Relaxed structures: In0.9375Al0.0625As0.875Sb0.125/In0.6875Al0.25Ga0.0625As0.6875Sb0.3125 on GaSb(001)

Each layer is strained to the substrate's lattice, and an alloy is one quasirandom cell.

Bulk In0.6875Al0.25Ga0.0625As0.6875Sb0.3125, strained in its (001) plane (4 Al, 11 As, 1 Ga, 11 In and 5 Sb atoms), relaxed in r2SCAN+rVV10:
32
Lattice="8.6394 0 0 0 8.6394 0 0 0 12.1395" pbc="T T T"
In 4.341 0.019 0.762
In 8.609 0.149 0.831
Al 8.618 4.183 0.84
Al 4.326 4.285 0.756
As 2.168 4.268 2.049
As 2.163 0.012 2.239
As 6.459 4.198 2.165
As 6.469 0.101 2.358
In 2.068 6.409 3.626
In 2.241 2.195 3.668
Ga 6.404 2.2 3.699
In 6.582 6.417 3.693
As 4.398 2.181 5.141
Sb 8.577 2.248 5.237
As 0.034 6.375 5.33
Sb 4.301 6.486 5.26
In 4.28 0.151 6.807
In 4.272 4.196 6.801
Al 0.089 4.389 6.807
In 0.059 8.574 6.832
As 2.087 4.298 8.265
As 2.184 0.029 8.4
Sb 6.572 4.216 8.36
Sb 6.471 0.117 8.518
In 2.237 6.436 9.843
In 2.133 2.213 9.909
In 6.364 6.427 9.995
Al 6.494 2.231 10.1
As 4.374 2.27 11.421
As 8.575 2.277 11.434
Sb 0.009 6.4 11.543
As 4.275 6.362 11.541

A superlattice of the two layers (7 Al, 39 As, 2 Ga, 39 In and 9 Sb atoms), relaxed in r2SCAN:
96
Lattice="8.6394 0 0 0 8.6394 0 0 0 36.5678" pbc="T T T"
In 4.331 0.09 0.74
In 8.638 8.577 0.722
In 4.346 4.238 0.824
In 8.624 4.382 0.843
As 2.16 0.013 2.259
As 2.179 4.307 2.345
As 6.488 8.629 2.252
As 6.47 4.327 2.384
In 2.155 2.13 3.848
In 6.49 2.104 3.819
In 2.205 6.509 3.833
In 6.438 6.533 3.843
As 8.626 2.137 5.35
As 8.635 6.506 5.309
As 4.338 2.029 5.361
As 4.327 6.601 5.434
Al 4.328 0.028 6.847
In 4.395 4.287 6.768
In 8.55 4.333 6.805
In 0.003 8.63 6.887
As 2.287 0.036 8.286
As 6.362 0.022 8.286
Sb 2.17 4.304 8.412
As 6.455 4.296 8.395
In 6.376 6.514 9.835
In 6.457 2.12 9.928
In 2.286 6.621 9.923
In 2.182 2.037 10.017
As 4.341 2.118 11.531
As 8.62 2.092 11.489
As 4.353 6.518 11.523
Sb 8.627 6.532 11.476
In 0.01 4.226 13.04
In 4.314 4.32 12.997
In 4.343 8.636 13.109
In 8.62 0.078 13.188
As 6.469 4.302 14.526
As 2.175 4.311 14.553
As 2.182 0.001 14.665
As 6.459 0.011 14.693
In 2.201 2.199 16.137
In 6.441 2.216 16.136
In 6.494 6.417 16.111
In 2.149 6.431 16.152
As 8.636 2.277 17.604
As 4.325 2.253 17.712
As 4.348 6.357 17.656
As 8.614 6.372 17.684
In 8.606 0.044 19.035
Al 8.619 4.283 19.041
Al 4.34 4.322 19.07
In 4.355 8.604 19.098
As 2.148 4.324 20.309
As 6.492 4.228 20.432
As 2.133 8.611 20.503
As 6.509 0.079 20.638
In 2.214 2.2 21.891
In 2.057 6.41 21.945
Ga 6.439 2.205 21.954
In 6.594 6.414 21.999
As 4.391 2.182 23.371
Sb 8.588 2.252 23.525
Sb 4.306 6.487 23.558
As 0.03 6.374 23.651
In 4.283 0.17 25.084
In 4.273 4.18 25.077
Al 0.09 4.384 25.113
In 0.06 8.582 25.135
As 2.091 4.294 26.561
As 2.191 0.033 26.695
Sb 6.567 4.206 26.662
Sb 6.466 0.121 26.82
In 2.228 6.436 28.144
In 2.127 2.211 28.211
In 6.359 6.424 28.302
Al 6.489 2.229 28.412
As 4.365 2.276 29.727
As 8.573 2.274 29.75
As 4.264 6.36 29.846
Sb 0.006 6.402 29.867
In 4.324 0.023 31.203
Al 4.314 4.285 31.21
In 8.61 0.157 31.311
Al 8.617 4.174 31.307
As 2.168 4.255 32.534
As 6.444 4.196 32.617
As 2.174 0.033 32.725
As 6.438 0.11 32.805
In 2.059 6.411 34.093
In 6.56 6.422 34.134
In 2.279 2.203 34.199
Ga 6.363 2.202 34.162
As 4.429 2.198 35.718
Sb 8.541 2.202 35.67
As 0.004 6.437 35.746
Sb 4.297 6.449 35.731
